Relaxed structures from a DFT study of gaseous ScH2; name: scandium dihydride

They can include metastable forms and fragments. An ion may have rearranged or come apart. Learned potentials proposed many of the starting structures.

The neutral form of ScH2 (2 H and 1 Sc atoms, doublet), relaxed in ωB97X-D3(BJ):
3
pbc="F F F"
Sc -0.049 -0.467 0.316
H 1.6 0.34 0.243
H -1.551 0.127 -0.559

The cation of ScH2 (2 H and 1 Sc atoms, charge +1, singlet), relaxed in ωB97X-D3(BJ):
3
pbc="F F F"
Sc -0.052 -0.549 0.358
H 1.392 0.372 0.167
H -1.34 0.178 -0.525

The anion of ScH2 (2 H and 1 Sc atoms, charge -1, singlet), relaxed in ωB97X-D3(BJ):
3
pbc="F F F"
Sc -0.053 -0.569 0.359
H 1.593 0.401 0.239
H -1.539 0.168 -0.598
